Relaxed surfaces of Mg2TaN3 (Cmc21)

Miller indices refer to the conventional cell with roughly a = 10.1 Å, b = 5.9 Å, c = 5.3 Å. A slab's termination, or an adsorbate's site, needn't be the most stable one. Unless it was free, the lattice is the bulk crystal's, which may come from another functional.

A (010) slab (12 Mg, 18 N and 6 Ta atoms), relaxed in r2SCAN:
36
Lattice="5.2588 0 0 0 10.1233 0 0 0 22.0257" pbc="T T F"
N 1.83 0 7.534
Ta 5.253 0 7.504
N 2.071 3.476 7.681
N 2.071 6.647 7.681
Mg 0.097 3.329 7.804
Mg 0.097 6.795 7.804
N 4.709 1.536 8.472
Mg 2.585 1.668 8.512
Ta 2.63 5.062 8.527
Mg 2.585 8.455 8.512
N 4.709 8.588 8.472
N 4.637 5.062 8.635
N 1.989 5.062 10.449
Mg 0.005 1.7 10.513
Ta 0.018 5.062 10.549
Mg 0.005 8.423 10.513
N 2.105 1.58 10.572
N 2.105 8.543 10.572
Ta 2.648 0 11.476
Mg 2.634 3.362 11.513
N 4.734 3.482 11.454
N 4.734 6.642 11.454
Mg 2.634 6.762 11.513
N 4.618 0 11.577
N 2.008 0 13.39
Ta 0.001 0 13.499
Mg 5.214 3.393 13.514
Mg 5.214 6.73 13.514
N 2.08 3.526 13.553
N 2.08 6.597 13.553
Mg 2.726 1.733 14.222
Mg 2.726 8.39 14.222
N 4.701 1.585 14.345
N 4.701 8.538 14.345
Ta 2.624 5.062 14.521
N 4.459 5.062 14.492

A (010) slab with H2O added as an adsorbate (2 H, 12 Mg, 18 N, 1 O and 6 Ta atoms), relaxed in r2SCAN with the first 18 atoms held:
39
Lattice="5.2588 0 0 0 10.1233 0 0 0 22.0257" pbc="T T F"
N 1.83 0 6.284
Ta 5.253 0 6.254
N 2.071 3.476 6.431
N 2.071 6.647 6.431
Mg 0.097 3.329 6.554
Mg 0.097 6.795 6.554
N 4.709 1.536 7.222
N 4.709 8.588 7.222
Mg 2.585 1.668 7.262
Ta 2.63 5.062 7.277
Mg 2.585 8.455 7.262
N 4.637 5.062 7.385
N 1.989 5.062 9.199
N 2.105 1.58 9.322
Mg 0.005 1.7 9.263
Ta 0.018 5.062 9.299
Mg 0.005 8.423 9.263
N 2.105 8.543 9.322
Ta 2.644 0.001 10.234
N 4.734 3.482 10.202
N 4.735 6.641 10.208
Mg 2.633 3.356 10.268
Mg 2.635 6.766 10.262
N 4.615 10.122 10.326
N 2.001 0.003 12.147
Mg 5.253 3.342 12.231
Mg 5.255 6.776 12.239
Ta 5.251 0 12.253
N 2.089 3.516 12.3
N 2.101 6.607 12.303
Mg 2.706 1.736 13.018
Mg 2.718 8.397 13
N 4.685 1.58 13.094
N 4.694 8.54 13.106
N 4.58 5.061 13.246
Ta 2.608 5.063 13.27
H 4.957 4.984 14.193
O 1.98 4.989 15.097
H 1.675 5.685 15.679

A (010) slab with H2O added as an adsorbate (2 H, 12 Mg, 18 N, 1 O and 6 Ta atoms), relaxed in r2SCAN with the first 18 atoms held:
39
Lattice="5.2588 0 0 0 10.1233 0 0 0 22.0257" pbc="T T F"
N 1.83 0 6.284
Ta 5.253 0 6.254
N 2.071 3.476 6.431
N 2.071 6.647 6.431
Mg 0.097 3.329 6.554
Mg 0.097 6.795 6.554
N 4.709 1.536 7.222
N 4.709 8.588 7.222
Mg 2.585 1.668 7.262
Ta 2.63 5.062 7.277
Mg 2.585 8.455 7.262
N 4.637 5.062 7.385
N 1.989 5.062 9.199
N 2.105 1.58 9.322
Mg 0.005 1.7 9.263
Ta 0.018 5.062 9.299
Mg 0.005 8.423 9.263
N 2.105 8.543 9.322
N 4.733 6.669 10.143
N 4.734 3.483 10.221
Mg 2.661 6.769 10.178
Ta 2.609 10.115 10.257
Mg 2.613 3.392 10.366
N 4.598 10.093 10.393
N 2.077 6.62 12.071
Mg 5.249 6.684 12.148
N 1.978 10.081 12.209
Mg 5.227 3.438 12.324
Ta 5.247 10.121 12.279
N 2.041 3.533 12.434
Mg 2.696 1.762 13.019
N 4.703 1.551 13.096
N 4.469 5.139 13.169
Ta 2.636 5.234 13.232
Mg 2.603 8.199 13.201
N 4.691 8.468 13.228
H 4.898 8.257 14.203
O 2.299 6.735 14.739
H 2.756 6.681 15.58

A (010) slab with NH3 added as an adsorbate (3 H, 12 Mg, 19 N and 6 Ta atoms), relaxed in r2SCAN with the first 18 atoms held:
40
Lattice="5.2588 0 0 0 10.1233 0 0 0 22.0257" pbc="T T F"
N 1.83 0 6.284
Ta 5.253 0 6.254
N 2.071 3.476 6.431
N 2.071 6.647 6.431
Mg 0.097 3.329 6.554
Mg 0.097 6.795 6.554
N 4.709 1.536 7.222
N 4.709 8.588 7.222
Mg 2.585 1.668 7.262
Ta 2.63 5.062 7.277
Mg 2.585 8.455 7.262
N 4.637 5.062 7.385
N 1.989 5.062 9.199
N 2.105 1.58 9.322
Mg 0.005 1.7 9.263
Ta 0.018 5.062 9.299
Mg 0.005 8.423 9.263
N 2.105 8.543 9.322
Ta 2.648 0 10.227
N 4.735 3.483 10.208
N 4.735 6.64 10.208
N 4.619 0 10.335
Mg 2.632 3.357 10.26
Mg 2.632 6.766 10.26
N 2.012 0 12.14
Ta 0.006 0 12.259
Mg 5.225 3.388 12.267
N 2.089 3.506 12.292
N 2.09 6.617 12.292
Mg 5.226 6.735 12.268
Mg 2.737 1.73 12.966
Mg 2.738 8.392 12.965
N 4.712 1.582 13.117
N 4.712 8.541 13.116
Ta 2.647 5.061 13.23
N 4.515 5.061 13.34
H 0.423 5.058 14.52
N 1.384 5.058 15.056
H 1.413 4.239 15.652
H 1.413 5.875 15.656
